Relaxed structures: F-43m GaSb(110) on Ia-3 Gd2O3(110)

6 cells of GaSb(110) on 2 of Gd2O3(110), with [1-1-1] along [001]; the film is strained by +1.3% and +1.3% in the plane and −0.6% along its normal. The learned potential PET-MAD placed the film on the substrate, for up to three pairs of terminations. DFT then relaxed up to 6 Å on each side of the interface, with the rest of the substrate held and the rest of the film rigid, and the same atoms of each slab alone.

The strained slab of F-43m GaSb(110) alone (66 Ga and 66 Sb atoms), relaxed in r2SCAN+rVV10:
132
Lattice="6.1873 8.7502 0 -12.3746 8.7502 0 0 0 35.84" pbc="T T F"
Sb -0.904 3.237 6.952
Sb 3.221 4.696 6.952
Sb -7.09 7.611 6.951
Sb -2.966 9.069 6.951
Sb 1.158 10.528 6.952
Sb -5.028 14.904 6.952
Ga -3.392 3.71 7.707
Ga 0.734 5.169 7.708
Ga -9.577 8.086 7.708
Ga -5.453 9.544 7.708
Ga -1.33 11.002 7.707
Ga -7.516 15.378 7.708
Ga -0.456 1.976 9.265
Ga -6.643 6.351 9.265
Ga -2.519 7.81 9.265
Ga 1.606 9.268 9.265
Ga -8.705 12.185 9.265
Ga -4.581 13.644 9.266
Sb -4.069 5.632 9.358
Sb 0.055 7.091 9.358
Sb 4.18 8.55 9.358
Sb -10.256 10.007 9.358
Sb -6.131 11.466 9.358
Sb -2.007 12.924 9.358
Sb -0.962 3.404 11.465
Ga -3.536 4.123 11.495
Sb 3.163 4.862 11.465
Ga 0.589 5.582 11.495
Ga 4.714 7.04 11.495
Sb -7.149 7.779 11.465
Ga -9.722 8.498 11.495
Sb -3.024 9.237 11.466
Ga -5.598 9.957 11.495
Sb 1.1 10.695 11.466
Ga -1.473 11.415 11.495
Sb -5.087 15.071 11.466
Ga -0.448 1.944 13.626
Sb -4.062 5.606 13.626
Ga -6.635 6.319 13.626
Sb 0.063 7.064 13.626
Ga -2.51 7.778 13.626
Sb 4.188 8.523 13.626
Ga 1.615 9.236 13.626
Sb -10.249 9.981 13.626
Sb -6.124 11.44 13.626
Ga -8.697 12.153 13.626
Sb -1.999 12.898 13.626
Ga -4.573 13.611 13.626
Sb -0.968 3.419 15.773
Ga -3.541 4.132 15.773
Sb 3.157 4.877 15.773
Ga 0.583 5.59 15.773
Ga 4.708 7.049 15.773
Sb -7.155 7.794 15.773
Ga -9.729 8.507 15.773
Sb -3.03 9.252 15.773
Ga -5.604 9.965 15.773
Sb 1.094 10.71 15.773
Ga -1.479 11.424 15.773
Sb -5.093 15.085 15.773
Ga -0.448 1.944 17.92
Sb -4.062 5.606 17.92
Ga -6.635 6.319 17.92
Sb 0.063 7.064 17.92
Ga -2.51 7.778 17.92
Sb 4.188 8.523 17.92
Ga 1.615 9.236 17.92
Sb -10.249 9.981 17.92
Sb -6.124 11.44 17.92
Ga -8.697 12.153 17.92
Sb -1.999 12.898 17.92
Ga -4.573 13.611 17.92
Sb -0.968 3.419 20.067
Ga -3.541 4.132 20.067
Sb 3.157 4.877 20.067
Ga 0.583 5.59 20.067
Ga 4.708 7.049 20.067
Sb -7.155 7.794 20.067
Ga -9.729 8.507 20.067
Sb -3.03 9.252 20.067
Ga -5.604 9.965 20.067
Sb 1.094 10.71 20.067
Ga -1.479 11.424 20.067
Sb -5.093 15.085 20.067
Ga -0.448 1.944 22.214
Sb -4.062 5.606 22.214
Ga -6.635 6.319 22.214
Sb 0.063 7.064 22.214
Ga -2.51 7.778 22.214
Sb 4.188 8.523 22.214
Ga 1.615 9.236 22.214
Sb -10.249 9.981 22.214
Sb -6.124 11.44 22.214
Ga -8.697 12.153 22.214
Sb -1.999 12.898 22.214
Ga -4.573 13.611 22.214
Sb -0.967 3.394 24.376
Ga -3.544 4.118 24.35
Sb 3.158 4.853 24.376
Ga 0.581 5.576 24.35
Ga 4.706 7.035 24.35
Sb -7.154 7.77 24.376
Ga -9.731 8.493 24.35
Sb -3.029 9.228 24.376
Ga -5.606 9.951 24.35
Sb 1.095 10.686 24.376
Ga -1.481 11.41 24.35
Sb -5.092 15.061 24.376
Sb -4.082 5.626 26.479
Sb 0.043 7.084 26.479
Sb 4.168 8.542 26.479
Sb -10.269 10.001 26.479
Sb -6.144 11.459 26.479
Sb -2.019 12.918 26.479
Ga -0.47 1.967 26.593
Ga -6.657 6.342 26.593
Ga -2.532 7.801 26.593
Ga 1.593 9.259 26.593
Ga -8.72 12.176 26.593
Ga -4.595 13.634 26.593
Ga -3.401 3.708 28.134
Ga 0.724 5.167 28.134
Ga -9.588 8.083 28.134
Ga -5.463 9.542 28.134
Ga -1.338 11 28.134
Ga -7.526 15.375 28.134
Sb -0.914 3.237 28.898
Sb 3.211 4.695 28.898
Sb -7.101 7.612 28.898
Sb -2.977 9.071 28.898
Sb 1.148 10.529 28.898
Sb -5.039 14.904 28.898

The interface (66 Ga, 80 Gd, 120 O and 66 Sb atoms), relaxed in r2SCAN+rVV10:
332
Lattice="6.1873 8.7502 0 -12.3746 8.7502 0 0 0 56" pbc="T T F"
O -3.78 8.121 7.444
O 5.501 8.121 7.444
O -7.148 9.618 7.405
O 2.133 9.618 7.405
O -5.309 5.198 7.523
Gd 1.771 5.185 7.477
O -8.402 13.948 7.523
Gd -1.323 13.935 7.477
O -0.416 5.6 7.635
O -3.51 14.35 7.635
O 2.098 3.131 7.749
Gd -1.784 7.336 7.676
Gd -7.927 11.725 7.672
Gd 1.354 11.725 7.672
O -0.996 11.882 7.749
Gd -4.878 16.086 7.676
O -2.712 3.303 7.811
Gd -4.987 9.948 7.827
Gd 4.294 9.948 7.827
O -5.806 12.053 7.811
Gd -4.83 6.703 9.024
Gd 4.451 6.703 9.024
O -10.045 8.646 9.004
O -0.764 8.646 9.004
O -7.197 6.516 9.146
O 2.084 6.516 9.146
O -0.491 2.303 9.297
Gd -1.507 4.33 9.261
Gd -7.763 8.736 9.325
Gd 1.518 8.736 9.325
O -3.585 11.053 9.297
Gd -4.601 13.081 9.261
O -2.595 6.398 9.432
O -5.688 15.149 9.432
Gd -10.669 10.774 9.605
Gd -1.388 10.774 9.605
O -5.512 8.861 9.67
O 3.769 8.861 9.67
O -8.318 10.929 9.672
O 0.962 10.929 9.672
O -5.173 5.671 11.046
Gd -1.333 7.495 11.027
O -8.266 14.421 11.046
Gd -4.427 16.245 11.027
O -2.601 3.291 11.068
O -5.694 12.041 11.068
Gd -1.362 1.392 11.234
O -0.475 5.331 11.157
Gd -7.538 5.739 11.243
Gd 1.743 5.739 11.243
Gd -4.455 10.142 11.234
O -3.569 14.081 11.157
O 2.074 3.515 11.305
O -1.02 12.266 11.305
O -8.447 7.917 11.39
O 0.834 7.917 11.39
O -11.51 9.545 11.405
O -2.229 9.545 11.405
Gd -4.825 3.442 11.464
Gd -7.919 12.193 11.464
Gd -1.741 4.512 12.836
O -2.355 6.801 12.848
O -5.331 8.743 12.754
O 3.95 8.743 12.754
Gd -4.835 13.262 12.836
O -5.448 15.552 12.848
O -8.542 10.623 12.979
O 0.739 10.623 12.979
Gd 1.547 2.188 13.073
Gd -4.641 6.563 13.073
Gd 4.641 6.563 13.073
Gd -1.547 10.938 13.073
O -0.739 2.502 13.168
O -3.833 11.252 13.168
O -6.926 6.324 13.298
O 2.355 6.324 13.298
Gd -7.54 8.613 13.311
Gd 1.741 8.613 13.311
O -3.95 4.383 13.393
O -7.043 13.133 13.393
Gd -1.353 0.957 14.73
Gd -4.447 9.707 14.73
O 2.238 3.554 14.802
O -0.856 5.189 14.815
O -0.856 12.304 14.802
O -3.95 13.939 14.815
O -11.365 9.626 14.896
O -2.084 9.626 14.896
Gd -1.741 7.382 14.968
O -8.792 7.807 15.04
O 0.489 7.807 15.04
Gd -7.928 11.757 14.968
Gd 1.353 11.757 14.968
Gd -4.835 16.132 14.968
O -4.104 7.485 15.121
O 5.177 7.485 15.121
O -6.676 9.857 15.134
O 2.605 9.857 15.134
Gd -7.928 5.606 15.205
Gd 1.353 5.606 15.205
O -3.833 4.3 16.543
O -6.926 13.05 16.543
O -1.01 2.14 16.637
Gd 1.353 2.325 16.625
O -4.104 10.891 16.637
Gd -1.741 11.075 16.625
O -6.676 6.7 16.768
O 2.605 6.7 16.768
Gd -1.547 4.375 16.862
Gd -7.734 8.75 16.862
Gd 1.547 8.75 16.862
Gd -4.641 13.125 16.862
O -8.792 10.8 16.957
O 0.489 10.8 16.957
Gd -4.447 6.426 17.1
O -2.084 6.61 17.087
Gd -7.54 15.176 17.1
O -5.177 15.36 17.087
O 0.739 4.45 17.182
O -2.355 13.201 17.182
Gd -4.447 3.144 18.519
Gd -7.54 11.894 18.519
O -8.792 7.643 18.591
O 0.489 7.643 18.591
O -11.364 10.015 18.604
O -2.083 10.015 18.604
O -6.676 9.694 18.685
O 2.605 9.693 18.685
Gd -1.353 1.368 18.757
Gd -7.54 5.743 18.757
Gd 1.741 5.743 18.757
O -4.104 7.875 18.828
O 5.177 7.875 18.828
Gd -4.447 10.118 18.757
O -2.238 3.562 18.91
O -5.331 5.196 18.923
O -5.331 12.312 18.91
O -8.425 13.946 18.923
Gd -11.022 7.794 18.994
Gd -1.741 7.794 18.994
O 0.806 4.354 20.291
O -2.251 13.13 20.348
Gd -7.948 8.881 20.391
O -8.591 11.143 20.364
Gd 1.362 8.906 20.461
O 0.817 11.203 20.512
O -2.352 6.23 20.556
Gd -4.648 6.558 20.649
Gd 4.654 6.593 20.637
Gd -1.541 10.941 20.636
O -5.455 15.017 20.587
Gd 1.53 2.168 20.652
O -6.934 6.876 20.723
O 2.38 6.91 20.696
Gd -1.372 4.211 20.891
O -0.842 8.778 20.912
O -3.816 10.73 20.867
Gd -4.441 12.992 20.893
O -0.791 1.887 20.957
O -10.176 8.716 20.956
Gd 1.755 5.364 22.241
Gd -7.52 5.374 22.34
O -3.993 7.953 22.338
O -7.058 9.602 22.326
O -5.207 5.235 22.44
O -8.246 14.01 22.402
Gd -7.913 11.774 22.492
O 2.117 3.175 22.595
Gd -1.779 7.375 22.559
O 5.317 7.879 22.574
O 2.236 9.607 22.609
Gd 1.359 11.789 22.639
Gd -4.812 16.176 22.61
O -2.581 3.423 22.718
O -0.461 5.468 22.685
O -0.953 11.839 22.722
O -5.672 12.247 22.699
Gd -4.851 9.974 22.822
O -3.633 14.225 22.794
Gd -1.661 1.27 22.987
O 2.185 6.736 23.903
O -0.673 8.805 23.883
O -10.057 8.899 23.876
O -7.202 6.677 24.035
O -2.738 6.238 24.196
Gd 4.383 6.581 24.151
Gd -4.897 6.808 24.162
O -3.526 11.123 24.187
O -0.39 2.481 24.308
Gd -1.48 4.497 24.327
Gd -7.733 8.828 24.311
Gd -4.547 13.062 24.403
Gd 1.472 8.685 24.488
Gd -1.422 10.704 24.49
Gd -10.522 10.901 24.534
O -8.302 11.043 24.481
O -5.519 8.847 24.637
O -5.733 15.015 24.998
O 3.796 8.691 25.136
O 0.847 10.997 25.064
Ga 2.643 5.245 26.533
Ga -5.68 15.842 26.709
Sb 0.163 6.455 26.818
Sb -6.216 11.087 26.827
Ga 0.632 11.707 26.815
Sb -4.114 5.145 26.912
Sb -2.058 12.573 26.921
Sb 4.081 7.832 26.999
Sb -10.252 9.229 27.141
Ga -3.744 10.562 27.491
Ga -1.6 4.712 27.603
Ga -7.695 9.06 27.631
Ga -0.41 7.821 29.031
Sb 1.025 10.091 28.955
Sb -5.163 14.444 29.009
Sb -2.981 8.605 29.096
Ga 3.591 9.443 29.095
Sb -9.223 13.063 29.08
Sb -0.922 2.758 29.163
Ga -4.53 6.439 29.189
Sb -7.088 7.136 29.238
Ga -10.68 10.841 29.21
Ga -6.699 12.272 29.17
Ga -2.578 13.8 29.187
Sb 4.159 7.903 31.218
Ga 0.567 11.522 31.2
Ga -5.637 15.914 31.206
Ga -1.472 4.287 31.295
Sb -4.049 4.944 31.297
Ga 2.627 5.699 31.251
Sb 0.069 6.459 31.263
Ga -7.684 8.686 31.329
Sb -10.266 9.333 31.32
Ga -3.546 10.09 31.259
Sb -6.11 10.82 31.288
Sb -2.003 12.275 31.273
Sb -0.973 2.793 33.412
Ga -4.587 6.455 33.412
Sb -7.16 7.168 33.412
Ga -0.462 7.913 33.412
Sb -3.035 8.627 33.412
Ga 3.663 9.372 33.412
Sb 1.089 10.085 33.412
Ga -10.774 10.83 33.412
Ga -6.649 12.288 33.412
Sb -9.223 13.002 33.412
Ga -2.525 13.747 33.412
Sb -5.098 14.46 33.412
Ga -1.493 4.267 35.559
Sb -4.067 4.981 35.559
Ga 2.632 5.726 35.559
Sb 0.058 6.439 35.559
Sb 4.183 7.897 35.559
Ga -7.681 8.643 35.559
Sb -10.254 9.356 35.559
Ga -3.556 10.101 35.559
Sb -6.129 10.814 35.559
Ga 0.569 11.559 35.559
Sb -2.004 12.273 35.559
Ga -5.618 15.934 35.559
Sb -0.973 2.793 37.706
Ga -4.587 6.455 37.706
Sb -7.16 7.168 37.706
Ga -0.462 7.913 37.706
Sb -3.035 8.627 37.706
Ga 3.663 9.372 37.706
Sb 1.089 10.085 37.706
Ga -10.774 10.83 37.706
Ga -6.649 12.288 37.706
Sb -9.223 13.002 37.706
Ga -2.525 13.747 37.706
Sb -5.098 14.46 37.706
Ga -1.493 4.267 39.853
Sb -4.067 4.981 39.853
Ga 2.632 5.726 39.853
Sb 0.058 6.439 39.853
Sb 4.183 7.897 39.853
Ga -7.681 8.643 39.853
Sb -10.254 9.356 39.853
Ga -3.556 10.101 39.853
Sb -6.129 10.814 39.853
Ga 0.569 11.559 39.853
Sb -2.004 12.273 39.853
Ga -5.618 15.934 39.853
Sb -0.973 2.793 42
Ga -4.587 6.455 42
Sb -7.16 7.168 42
Ga -0.462 7.913 42
Sb -3.035 8.627 42
Ga 3.663 9.372 42
Sb 1.089 10.085 42
Ga -10.774 10.83 42
Ga -6.649 12.288 42
Sb -9.223 13.002 42
Ga -2.525 13.747 42
Sb -5.098 14.46 42
Ga -1.491 4.282 44.136
Ga 2.634 5.74 44.136
Ga -7.678 8.657 44.136
Ga -3.554 10.115 44.136
Ga 0.571 11.573 44.136
Ga -5.616 15.948 44.136
Sb -4.068 5.005 44.162
Sb 0.057 6.463 44.162
Sb 4.182 7.921 44.162
Sb -10.255 9.38 44.162
Sb -6.13 10.838 44.162
Sb -2.005 12.297 44.162
Sb -0.953 2.773 46.265
Sb -7.14 7.149 46.265
Sb -3.015 8.607 46.265
Sb 1.11 10.065 46.265
Sb -9.203 12.982 46.265
Sb -5.078 14.44 46.265
Ga -4.565 6.432 46.379
Ga -0.44 7.891 46.379
Ga 3.685 9.349 46.379
Ga -10.752 10.807 46.379
Ga -6.627 12.266 46.379
Ga -2.503 13.724 46.379
Ga -1.634 4.691 47.921
Ga 2.491 6.149 47.921
Ga -7.821 9.066 47.921
Ga -3.696 10.525 47.921
Ga 0.428 11.983 47.921
Ga -5.759 16.358 47.921
Sb -4.121 5.162 48.685
Sb 0.004 6.62 48.685
Sb 4.129 8.079 48.685
Sb -10.308 9.537 48.685
Sb -6.183 10.996 48.685
Sb -2.058 12.454 48.685
